Relaxed crystal structures

Cu6CoO8 (Fm-3m), relaxed in r2SCAN:
{"group": "Fm-3m", "cell": {"a": 8.985}, "sites": [["Cu", "24d", 0, 0.25, 0.25], ["Co", "4a", 0, 0, 0], ["O", "32f", 0.1399, 0.1399, 0.1399]]}

Rb5Cu4O9 (Immm), relaxed in r2SCAN:
{"group": "Immm", "cell": {"a": 4.674, "b": 28.245, "c": 5.436}, "sites": [["Rb", "2c", 0.5, 0.5, 0], ["Rb", "4h", 0, 0.4345, 0.5], ["Rb", "4g", 0, 0.2734, 0], ["Cu", "4g", 0, 0.1442, 0], ["Cu", "4h", 0, 0.1428, 0.5], ["O", "2a", 0, 0, 0], ["O", "8l", 0, 0.1005, 0.2486], ["O", "8l", 0, 0.1865, 0.253]]}

Cs5Cu4O9 (Imm2), relaxed in r2SCAN:
{"group": "Imm2", "cell": {"a": 5.395, "b": 29.406, "c": 5.427}, "sites": [["Cs", "2b", 0, 0.5, 0.62], ["Cs", "4d", 0, 0.0835, 0.6525], ["Cs", "4d", 0, 0.2773, 0.1518], ["Cu", "4d", 0, 0.1479, 0.1529], ["Cu", "4d", 0, 0.3533, 0.6526], ["O", "2a", 0, 0, 0.8202], ["O", "8e", 0.2486, 0.1059, 0.1542], ["O", "8e", 0.2529, 0.1887, 0.1509]]}

CsCuO2 (Cmcm), no spin, relaxed in r2SCAN:
{"group": "Cmcm", "cell": {"a": 5.325, "b": 12.16, "c": 5.418}, "sites": [["Cs", "4c", 0, 0.6846, 0.25], ["Cu", "4c", 0, -0.0017, 0.25], ["O", "8f", 0, 0.0999, 0.0032]]}

K5Cu4O7(O2) (P1), relaxed in r2SCAN:
{"group": "P1", "cell": {"a": 4.638, "b": 13.356, "c": 5.519, "alpha": 77.46, "beta": 86.03, "gamma": 69.91}, "sites": [["K", "1a", 0.27, 0.459, 0.27], ["K", "1a", 0.5871, 0.1155, 0.9436], ["K", "1a", 0.1046, 1.0002, 0.4813], ["K", "1a", 0.3973, 0.884, 0.0067], ["K", "1a", 0.681, 0.5567, 0.7192], ["Cu", "1a", 0.938, 0.2761, 0.8534], ["Cu", "1a", 0.9451, 0.2706, 0.3567], ["Cu", "1a", 0.0258, 0.7341, 0.1307], ["Cu", "1a", 0.0156, 0.7416, 0.6391], ["O", "1a", -0.3078, -0.0592, 0.3079], ["O", "1a", 1.0215, 0.1745, 0.1438], ["O", "1a", 1.0367, 0.173, 0.6612], ["O", "1a", 0.8542, 0.3715, 0.0614], ["O", "1a", 0.8552, 0.3715, 0.5556], ["O", "1a", -0.0371, 0.8441, 0.3376], ["O", "1a", -0.049, 0.8414, 0.8341], ["O", "1a", 0.1041, 0.6429, 0.4401], ["O", "1a", 0.0827, 0.6369, 0.9209]]}
